Relaxed surfaces of SiGaAs (Pmn21)

Miller indices refer to the conventional cell with roughly a = 3.9 Å, b = 11.9 Å, c = 5.6 Å. A slab's termination, or an adsorbate's site, needn't be the most stable one. Unless it was free, the lattice is the bulk crystal's, which may come from another functional.

A (010) slab with O added as an adsorbate (8 As, 8 Ga, 1 O and 8 Si atoms), relaxed in r2SCAN with the first 16 atoms held:
25
Lattice="3.9484 5.585 0 -3.9484 5.585 0 0 0 23.8114" pbc="T T F"
As -1.974 4.014 5.468
As 1.974 4.014 5.468
Ga 0 5.213 6.149
Ga 0 10.798 6.149
Ga -1.974 2.949 7.728
Ga 1.974 2.949 7.728
As 0 1.461 7.757
As 0 7.046 7.757
Si -1.974 4.379 9.695
Si 1.974 4.379 9.695
Si 0 0.137 9.755
Si 0 5.722 9.755
Si 0 1.586 11.617
Si -1.974 2.93 11.556
Si 1.974 2.93 11.556
Si 0 7.171 11.617
As 1.972 4.428 13.405
Ga 0.058 0.169 13.571
As -1.988 4.167 13.602
Ga -0.072 5.742 13.579
O 2.042 3.683 14.992
Ga 1.956 7.887 15.253
Ga -1.973 7.566 15.56
As -0.122 0.918 15.924
As 0.112 6.475 15.938

A (010) slab with O added as an adsorbate (8 As, 8 Ga, 1 O and 8 Si atoms), relaxed in r2SCAN with the first 16 atoms held:
25
Lattice="3.9484 5.585 0 -3.9484 5.585 0 0 0 23.8114" pbc="T T F"
As -1.974 4.014 5.468
As 1.974 4.014 5.468
Ga 0 5.213 6.149
Ga 0 10.798 6.149
Ga -1.974 2.949 7.728
Ga 1.974 2.949 7.728
As 0 1.461 7.757
As 0 7.046 7.757
Si -1.974 4.379 9.695
Si 1.974 4.379 9.695
Si 0 0.137 9.755
Si 0 5.722 9.755
Si 0 1.586 11.617
Si -1.974 2.93 11.556
Si 1.974 2.93 11.556
Si 0 7.171 11.617
As 1.986 4.334 13.491
Ga 0.022 0.238 13.634
As -2.027 4.195 13.586
Ga -0.071 5.704 13.571
Ga 1.746 7.861 15.121
Ga -1.788 8.287 15.234
As -0.196 6.676 15.858
As -0.28 1.122 15.99
O 0.652 2.657 16.217

A (010) slab with O added as an adsorbate (8 As, 8 Ga, 1 O and 8 Si atoms), relaxed in r2SCAN with the first 16 atoms held:
25
Lattice="3.9484 5.585 0 -3.9484 5.585 0 0 0 23.8114" pbc="T T F"
As -1.974 4.014 5.468
As 1.974 4.014 5.468
Ga 0 5.213 6.149
Ga 0 10.798 6.149
Ga -1.974 2.949 7.728
Ga 1.974 2.949 7.728
As 0 1.461 7.757
As 0 7.046 7.757
Si -1.974 4.379 9.695
Si 1.974 4.379 9.695
Si 0 0.137 9.755
Si 0 5.722 9.755
Si 0 1.586 11.617
Si -1.974 2.93 11.556
Si 1.974 2.93 11.556
Si 0 7.171 11.617
Ga -0.003 0.123 13.504
As -1.973 4.233 13.576
As 1.969 4.232 13.577
Ga -0.002 5.752 13.62
Ga -1.84 8.074 15.299
Ga 1.837 8.077 15.297
As -0.002 1.298 15.692
As -0.001 6.698 15.949
O -0.007 0.015 16.762

A (010) slab with S added as an adsorbate (8 As, 8 Ga, 1 S and 8 Si atoms), relaxed in r2SCAN with the first 16 atoms held:
25
Lattice="3.9484 5.585 0 -3.9484 5.585 0 0 0 23.8114" pbc="T T F"
As -1.974 4.014 5.468
As 1.974 4.014 5.468
Ga 0 5.213 6.149
Ga 0 10.798 6.149
Ga -1.974 2.949 7.728
Ga 1.974 2.949 7.728
As 0 1.461 7.757
As 0 7.046 7.757
Si -1.974 4.379 9.695
Si 1.974 4.379 9.695
Si 0 0.137 9.755
Si 0 5.722 9.755
Si 0 1.586 11.617
Si -1.974 2.93 11.556
Si 1.974 2.93 11.556
Si 0 7.171 11.617
As 1.962 4.314 13.508
Ga 0.054 0.175 13.577
As -1.977 4.173 13.591
Ga -0.059 5.748 13.608
Ga 1.744 7.858 15.142
Ga -1.935 8.344 15.354
As -0.427 0.839 15.933
As -0.255 6.759 15.888
S 0.262 2.901 16.709

A (010) slab with S added as an adsorbate (8 As, 8 Ga, 1 S and 8 Si atoms), relaxed in r2SCAN with the first 16 atoms held:
25
Lattice="3.9484 5.585 0 -3.9484 5.585 0 0 0 23.8114" pbc="T T F"
As -1.974 4.014 5.468
As 1.974 4.014 5.468
Ga 0 5.213 6.149
Ga 0 10.798 6.149
Ga -1.974 2.949 7.728
Ga 1.974 2.949 7.728
As 0 1.461 7.757
As 0 7.046 7.757
Si -1.974 4.379 9.695
Si 1.974 4.379 9.695
Si 0 0.137 9.755
Si 0 5.722 9.755
Si 0 1.586 11.617
Si -1.974 2.93 11.556
Si 1.974 2.93 11.556
Si 0 7.171 11.617
Ga 0 0.13 13.505
As -1.923 4.295 13.51
As 1.989 4.174 13.609
Ga 0.086 5.787 13.627
Ga -1.954 7.86 15.241
Ga 1.091 8.886 15.5
As -0.1 1.191 15.729
As 0.073 6.773 15.916
S -3.424 4.947 16.931

A (010) slab (8 As, 8 Ga and 8 Si atoms), relaxed in r2SCAN with the first 16 atoms held:
24
Lattice="3.9484 5.585 0 -3.9484 5.585 0 0 0 23.8114" pbc="T T F"
As -1.974 4.014 5.468
As 1.974 4.014 5.468
Ga 0 5.213 6.149
Ga 0 10.798 6.149
Ga -1.974 2.949 7.728
Ga 1.974 2.949 7.728
As 0 1.461 7.757
As 0 7.046 7.757
Si -1.974 4.379 9.695
Si 1.974 4.379 9.695
Si 0 0.137 9.755
Si 0 5.722 9.755
Si 0 1.586 11.617
Si -1.974 2.93 11.556
Si 1.974 2.93 11.556
Si 0 7.171 11.617
As -2.05 4.397 13.415
Ga 0.101 5.691 13.522
Ga -0.121 0.301 13.655
As 2.066 4.097 13.654
Ga -1.95 7.652 15.265
Ga -0.979 3.829 15.481
As -0.232 1.537 15.914
As -0.122 6.188 15.926
